Relaxed structures from a DFT study of these cases:
- rutile TiO2 with 1 Sr for Ti and 2 Ta for Ti in 8 formula units; lowest arrangement found, stress-free
- anatase TiO2 with 1 Sr for Ti and 2 Ta for Ti in 8 formula units; lowest arrangement found, stress-free
- α-PbO2-type TiO2 with 1 Sr for Ti and 2 Ta for Ti in 8 formula units; lowest arrangement found, stress-free

They can include metastable forms, forms that only their symmetry keeps from distorting, and reference structures, such as a clean host or a free molecule. Many lattices were held, and may come from another functional. Learned potentials proposed many of the starting structures, and made any amorphous part.

A crystal, started in the rutile structure (SrTa2Ti5O16), loosely relaxed in PBEsol with the lattice free:
{"group": "Cm", "cell": {"a": 14.145, "b": 6.545, "c": 7.185, "beta": 119.99}, "sites": [["O", "2a", 0.0008, 0.5, 0.1461], ["O", "2a", 0.0012, 0, 0.6934], ["O", "2a", 0.2381, 0, 0.5653], ["O", "2a", 0.2418, 0.5, 0.0243], ["O", "2a", 0.2499, 0.5, 0.4398], ["O", "2a", 0.2529, 0, 0.9366], ["O", "2a", 0.496, 0, 0.7978], ["O", "2a", 0.4976, 0.5, 0.3498], ["O", "4b", 0.1137, 0.3074, 0.6121], ["O", "4b", 0.1595, 0.2071, 0.1421], ["O", "4b", 0.3476, 0.2891, 0.8329], ["O", "4b", 0.381, 0.1938, 0.3813], ["Sr", "2a", 0.0049, 0, 0.0348], ["Ta", "2a", 0.1349, 0.5, 0.1463], ["Ta", "2a", 0.2407, 0.5, 0.7621], ["Ti", "2a", 0.1233, 0, 0.6119], ["Ti", "2a", 0.2614, 0, 0.1951], ["Ti", "2a", 0.3658, 0, 0.8422], ["Ti", "2a", 0.3921, 0.5, 0.4332], ["Ti", "2a", 0.4924, 0, 0.5411]]}

A crystal, started in the rutile structure (SrTa2Ti5O16), loosely relaxed in PBEsol with the lattice free:
{"group": "Cm", "cell": {"a": 14.04, "b": 6.555, "c": 7.01, "beta": 118.36}, "sites": [["O", "2a", 0.226, 0.5, 0.0294], ["O", "2a", 0.2295, 0, 0.5729], ["O", "2a", 0.2366, 0, 0.9514], ["O", "2a", 0.2397, 0.5, 0.4591], ["O", "2a", 0.4874, 0, 0.8479], ["O", "2a", 0.4875, 0.5, 0.7], ["O", "2a", 0.4878, 0.5, 0.3593], ["O", "2a", 0.4953, 0, 0.2142], ["O", "4b", 0.1027, 0.3055, 0.6223], ["O", "4b", 0.1465, 0.2087, 0.1712], ["O", "4b", 0.3362, 0.2888, 0.8552], ["O", "4b", 0.3692, 0.1946, 0.3883], ["Sr", "2a", 0.4913, 0.5, 0.0372], ["Ta", "2a", 0.1187, 0.5, 0.1301], ["Ta", "2a", 0.2298, 0.5, 0.7517], ["Ti", "2a", 0.1073, 0, 0.622], ["Ti", "2a", 0.2473, 0, 0.2205], ["Ti", "2a", 0.3476, 0, 0.8386], ["Ti", "2a", 0.3764, 0.5, 0.44], ["Ti", "2a", 0.4838, 0, 0.4618]]}

A crystal, started in the rutile structure (SrTa2Ti5O16), loosely relaxed in PBEsol with the lattice free:
{"group": "Cm", "cell": {"a": 14.266, "b": 6.461, "c": 7.563, "beta": 120.43}, "sites": [["O", "2a", 0.0023, 0, 0.3349], ["O", "2a", 0.0048, 0, 0.6758], ["O", "2a", 0.0286, 0.5, 0.8219], ["O", "2a", 0.2388, 0, 0.9006], ["O", "2a", 0.2456, 0, 0.5551], ["O", "2a", 0.2512, 0.5, 0.4356], ["O", "2a", 0.2647, 0.5, 0.0991], ["O", "2a", 0.4916, 0, 0.1174], ["O", "4b", 0.118, 0.308, 0.6031], ["O", "4b", 0.1592, 0.2062, 0.1723], ["O", "4b", 0.3412, 0.2921, 0.8148], ["O", "4b", 0.3852, 0.1907, 0.4109], ["Sr", "2a", 0.4978, 0.5, 0.0057], ["Ta", "2a", 0.1295, 0.5, 0.1212], ["Ta", "2a", 0.3827, 0.5, 0.3726], ["Ti", "2a", 0.0113, 0.5, 0.5688], ["Ti", "2a", 0.1182, 0, 0.633], ["Ti", "2a", 0.244, 0.5, 0.6697], ["Ti", "2a", 0.26, 0, 0.336], ["Ti", "2a", 0.3537, 0, 0.8689]]}

A crystal, started in the rutile structure (SrTa2Ti5O16), loosely relaxed in PBEsol with the lattice free:
{"group": "Cm", "cell": {"a": 14.102, "b": 6.479, "c": 7.455, "beta": 120.04}, "sites": [["O", "2a", 0.1159, 0.5, 0.7778], ["O", "2a", 0.1231, 0.5, 0.423], ["O", "2a", 0.1255, 0, 0.3065], ["O", "2a", 0.1365, 0, 0.962], ["O", "2a", 0.3703, 0.5, 0.0057], ["O", "2a", 0.3771, 0, 0.547], ["O", "2a", 0.3788, 0, 0.2084], ["O", "2a", 0.3841, 0.5, 0.6874], ["O", "4b", 0.0343, 0.2881, 0.038], ["O", "4b", 0.2176, 0.2046, 0.6886], ["O", "4b", 0.2604, 0.3092, 0.2747], ["O", "4b", 0.493, 0.3089, 0.4827], ["Sr", "2a", 0.3757, 0, 0.8795], ["Ta", "2a", 0.2387, 0.5, 0.7427], ["Ta", "2a", 0.2531, 0, 0.236], ["Ti", "2a", 0.0059, 0, 0.9902], ["Ti", "2a", 0.1142, 0, 0.5364], ["Ti", "2a", 0.1308, 0.5, 0.1893], ["Ti", "2a", 0.3814, 0.5, 0.4406], ["Ti", "2a", 0.491, 0, 0.5053]]}

A crystal, started in the rutile structure (SrTa2Ti5O16), loosely relaxed in PBEsol with the lattice free:
{"group": "Cm", "cell": {"a": 14.181, "b": 6.465, "c": 7.575, "beta": 120.45}, "sites": [["O", "2a", 0.1162, 0.5, 0.7743], ["O", "2a", 0.1389, 0, 0.9735], ["O", "2a", 0.1396, 0.5, 0.453], ["O", "2a", 0.1455, 0, 0.3366], ["O", "2a", 0.3653, 0.5, 0.0629], ["O", "2a", 0.383, 0, 0.1958], ["O", "2a", 0.3863, 0, 0.5385], ["O", "2a", 0.392, 0.5, 0.7591], ["O", "4b", 0.0004, 0.1915, 0.4681], ["O", "4b", 0.0436, 0.29, 0.0728], ["O", "4b", 0.2273, 0.2045, 0.7196], ["O", "4b", 0.2671, 0.3099, 0.2736], ["Sr", "2a", 0.3905, 0, 0.8611], ["Ta", "2a", 0.2523, 0.5, 0.7637], ["Ta", "2a", 0.2679, 0, 0.2447], ["Ti", "2a", 0.0061, 0.5, 0.5081], ["Ti", "2a", 0.0222, 0, 0.0102], ["Ti", "2a", 0.1258, 0, 0.5518], ["Ti", "2a", 0.1408, 0.5, 0.2162], ["Ti", "2a", 0.3828, 0.5, 0.3171]]}

A crystal, started in the rutile structure (SrTa2Ti5O16), relaxed in PBEsol with the lattice free:
{"group": "Cm", "cell": {"a": 14.169, "b": 6.498, "c": 7.494, "beta": 120.49}, "sites": [["O", "2a", 0.0008, 0, 0.6799], ["O", "2a", 0.0025, 0, 0.3468], ["O", "2a", 0.0133, 0.5, 0.8148], ["O", "2a", 0.2422, 0, 0.9082], ["O", "2a", 0.2446, 0.5, 0.4284], ["O", "2a", 0.2512, 0, 0.549], ["O", "2a", 0.2688, 0.5, 0.1011], ["O", "2a", 0.495, 0, 0.1291], ["O", "4b", 0.1183, 0.3085, 0.6107], ["O", "4b", 0.1584, 0.2056, 0.1589], ["O", "4b", 0.3422, 0.2953, 0.8134], ["O", "4b", 0.3858, 0.1914, 0.404], ["Sr", "2a", 0.4976, 0.5, 0.0208], ["Ta", "2a", 0.1366, 0.5, 0.115], ["Ta", "2a", 0.3602, 0, 0.866], ["Ti", "2a", 0.0047, 0.5, 0.5608], ["Ti", "2a", 0.1111, 0, 0.6359], ["Ti", "2a", 0.2382, 0.5, 0.6613], ["Ti", "2a", 0.2622, 0, 0.3218], ["Ti", "2a", 0.3841, 0.5, 0.3751]]}

A crystal, started in the rutile structure (SrTa2Ti5O16), relaxed in r2SCAN+rVV10 with the lattice free:
{"group": "Cm", "cell": {"a": 14.178, "b": 6.526, "c": 7.18, "beta": 119.96}, "sites": [["O", "2a", 0.0006, 0, 0.6743], ["O", "2a", 0.0017, 0, 0.3355], ["O", "2a", 0.0086, 0.5, 0.8112], ["O", "2a", 0.2427, 0, 0.9244], ["O", "2a", 0.2484, 0.5, 0.4375], ["O", "2a", 0.2522, 0, 0.5524], ["O", "2a", 0.2628, 0.5, 0.0825], ["O", "2a", 0.498, 0, 0.151], ["O", "4b", 0.1186, 0.3075, 0.6125], ["O", "4b", 0.1578, 0.2075, 0.1578], ["O", "4b", 0.3435, 0.2931, 0.8276], ["O", "4b", 0.3846, 0.1921, 0.3925], ["Sr", "2a", 0.0001, 0, 0.0068], ["Ta", "2a", 0.1359, 0.5, 0.1175], ["Ta", "2a", 0.3615, 0, 0.8808], ["Ti", "2a", 0.003, 0.5, 0.5452], ["Ti", "2a", 0.1128, 0, 0.6322], ["Ti", "2a", 0.2404, 0.5, 0.6812], ["Ti", "2a", 0.2614, 0, 0.3104], ["Ti", "2a", 0.3834, 0.5, 0.3651]]}

A crystal, started in the rutile structure (SrTa2Ti5O16), relaxed in LDA with the lattice free:
{"group": "Cm", "cell": {"a": 13.997, "b": 6.502, "c": 6.995, "beta": 119.65}, "sites": [["O", "2a", 0.0026, 0, 0.3311], ["O", "2a", 0.0051, 0.5, 0.8096], ["O", "2a", 0.2419, 0, 0.9298], ["O", "2a", 0.2502, 0.5, 0.441], ["O", "2a", 0.2524, 0, 0.5545], ["O", "2a", 0.2608, 0.5, 0.0736], ["O", "2a", 0.4992, 0.5, 0.6697], ["O", "2a", 0.5, 0, 0.1652], ["O", "4b", 0.1186, 0.3067, 0.6137], ["O", "4b", 0.1576, 0.2076, 0.1577], ["O", "4b", 0.3441, 0.2927, 0.834], ["O", "4b", 0.3843, 0.1929, 0.3869], ["Sr", "2a", 0.0007, 0, 0.0012], ["Ta", "2a", 0.1352, 0.5, 0.1175], ["Ta", "2a", 0.3633, 0, 0.8867], ["Ti", "2a", 0.0022, 0.5, 0.5357], ["Ti", "2a", 0.1144, 0, 0.6301], ["Ti", "2a", 0.2408, 0.5, 0.6903], ["Ti", "2a", 0.2613, 0, 0.3051], ["Ti", "2a", 0.3833, 0.5, 0.3624]]}

A crystal, started in the columbite structure (16 O, 1 Sr, 2 Ta and 5 Ti atoms), loosely relaxed in PBEsol with the lattice free:
24
Lattice="-0.1247 0.0686 5.0229 4.7474 5.6314 -0.0383 -4.6473 5.5491 0.192" pbc="T T T"
O 3.628 5.074 0.229
O 1.089 5.677 0.301
O -1.214 5.066 0.55
O -1.274 7.832 0.584
O -1.109 2.353 0.702
Ta 2.207 4.138 1.199
Ti 0.126 1.143 1.273
Ta -2.411 3.765 1.35
Ti -0.135 6.604 1.49
O 1.15 7.853 1.846
O 1.334 2.344 2.113
O -3.554 5.005 2.267
O 1.047 5.081 2.567
O 3.834 6.279 2.653
O -1.29 9.227 2.998
O -1.341 3.63 3.058
O -0.98 6.423 3.215
Ti -0.057 10.37 3.794
Sr 2.138 7.178 3.917
Ti -0.203 4.666 3.977
Ti -2.422 7.481 4.024
O 1.156 3.439 4.658
O 1.193 9.329 4.683
O -3.679 6.395 4.758

A crystal, started in the columbite structure (16 O, 1 Sr, 2 Ta and 5 Ti atoms), loosely relaxed in PBEsol with the lattice free:
24
Lattice="-0.158 0.023 5.055 4.6266 5.4948 -0.12 -4.6768 5.5359 0.1719" pbc="T T T"
O -1.005 4.981 0.08
O 3.436 4.962 0.347
O -3.516 5.705 0.398
O -1.307 2.222 0.487
O -1.136 7.847 0.687
Ta 0.15 6.542 1.116
Ti 2.301 3.686 1.188
Ta -2.405 4.176 1.346
Ti -0.11 0.963 1.409
O 1.049 2.294 1.777
O 1.164 5.002 2.036
O 1.271 7.812 2.056
O -1.175 5.77 2.338
O -3.691 4.998 2.648
O -1.348 3.427 2.945
O -1.361 9.062 3.016
O 3.638 6.293 3.052
Ti 0.034 4.577 3.626
Ti 2.353 7.473 3.779
Sr -2.496 7.001 3.871
Ti -0.285 10.057 4.03
O 0.835 6.31 4.41
O 1.124 3.559 4.563
O 1.118 8.909 4.693

A crystal, started in the columbite structure (16 O, 1 Sr, 2 Ta and 5 Ti atoms), loosely relaxed in PBEsol with the lattice free:
24
Lattice="-0.0936 -0.0713 5.0262 4.6783 5.5624 -0.1662 -4.7176 5.5941 0.0066" pbc="T T T"
O 3.823 4.962 -0.033
O -1.34 2.051 0.305
O -1.355 7.618 0.322
O -1.007 4.841 0.523
Ta 0.018 0.905 1.094
Sr 2.118 4.068 1.229
Ti -2.371 3.735 1.3
Ti -0.266 6.623 1.311
O 1.207 1.979 2.046
O -3.691 4.867 1.998
O 1.154 7.83 1.964
O 0.967 5.529 2.627
O 3.509 6.127 2.583
O -1.407 3.363 2.873
O -1.35 6.154 2.87
O -1.193 8.807 2.992
Ta 2.035 7.062 3.536
Ti 0.019 9.987 3.559
Ti -2.438 7.42 3.691
Ti -0.218 4.584 3.827
O 1.011 3.347 4.18
O 1.246 8.825 4.425
O -3.646 6.195 4.547
O 0.931 6.111 4.904

A crystal, started in the columbite structure (SrTa2Ti5O16), relaxed in PBEsol with the lattice free:
{"group": "C2", "cell": {"a": 9.323, "b": 11.073, "c": 5.038, "beta": 94.21}, "sites": [["O", "4c", 0.1078, 0.9494, 0.3387], ["O", "4c", 0.1119, 0.0537, 0.824], ["O", "4c", 0.116, 0.5656, 0.8443], ["O", "4c", 0.1193, 0.7001, 0.3355], ["O", "4c", 0.1317, 0.264, 0.7008], ["O", "4c", 0.1321, 0.4532, 0.3856], ["O", "4c", 0.1383, 0.1959, 0.2549], ["O", "4c", 0.1484, 0.8176, 0.8656], ["Sr", "2a", 0, 0.375, 0], ["Ta", "2b", 0, 0.1216, 0.5], ["Ta", "2b", 0, 0.5808, 0.5], ["Ti", "2a", 0, 0.9169, 0], ["Ti", "4c", 0.2327, 0.8372, 0.5246], ["Ti", "4c", 0.2442, 0.662, 0.0329]]}

A crystal, started in the columbite structure (SrTa2Ti5O16), loosely relaxed in r2SCAN+rVV10 with the lattice free:
{"group": "C2", "cell": {"a": 9.312, "b": 11.086, "c": 5.045, "beta": 94.1}, "sites": [["O", "4c", 0.1085, 0.949, 0.3374], ["O", "4c", 0.1125, 0.0537, 0.8217], ["O", "4c", 0.1165, 0.5655, 0.8434], ["O", "4c", 0.1191, 0.6996, 0.3362], ["O", "4c", 0.1323, 0.2647, 0.7016], ["O", "4c", 0.1324, 0.4536, 0.3841], ["O", "4c", 0.1379, 0.1955, 0.255], ["O", "4c", 0.1477, 0.8172, 0.8656], ["Sr", "2a", 0, 0.3753, 0], ["Ta", "2b", 0, 0.1218, 0.5], ["Ta", "2b", 0, 0.5804, 0.5], ["Ti", "2a", 0, 0.9171, 0], ["Ti", "4c", 0.2329, 0.8376, 0.5239], ["Ti", "4c", 0.2437, 0.6619, 0.0326]]}

A crystal, started in the columbite structure (SrTa2Ti5O16), loosely relaxed in LDA with the lattice free:
{"group": "C2", "cell": {"a": 9.259, "b": 10.941, "c": 5.002, "beta": 94.32}, "sites": [["O", "4c", 0.1073, 0.951, 0.3409], ["O", "4c", 0.1119, 0.053, 0.8275], ["O", "4c", 0.1157, 0.5642, 0.8451], ["O", "4c", 0.1184, 0.7019, 0.3336], ["O", "4c", 0.1311, 0.2631, 0.6989], ["O", "4c", 0.1327, 0.454, 0.3841], ["O", "4c", 0.1391, 0.1965, 0.254], ["O", "4c", 0.1486, 0.8172, 0.8661], ["Sr", "2a", 0, 0.374, 0], ["Ta", "2b", 0, 0.1204, 0.5], ["Ta", "2b", 0, 0.5808, 0.5], ["Ti", "2a", 0, 0.9176, 0], ["Ti", "4c", 0.2327, 0.8364, 0.5263], ["Ti", "4c", 0.2434, 0.6621, 0.0334]]}
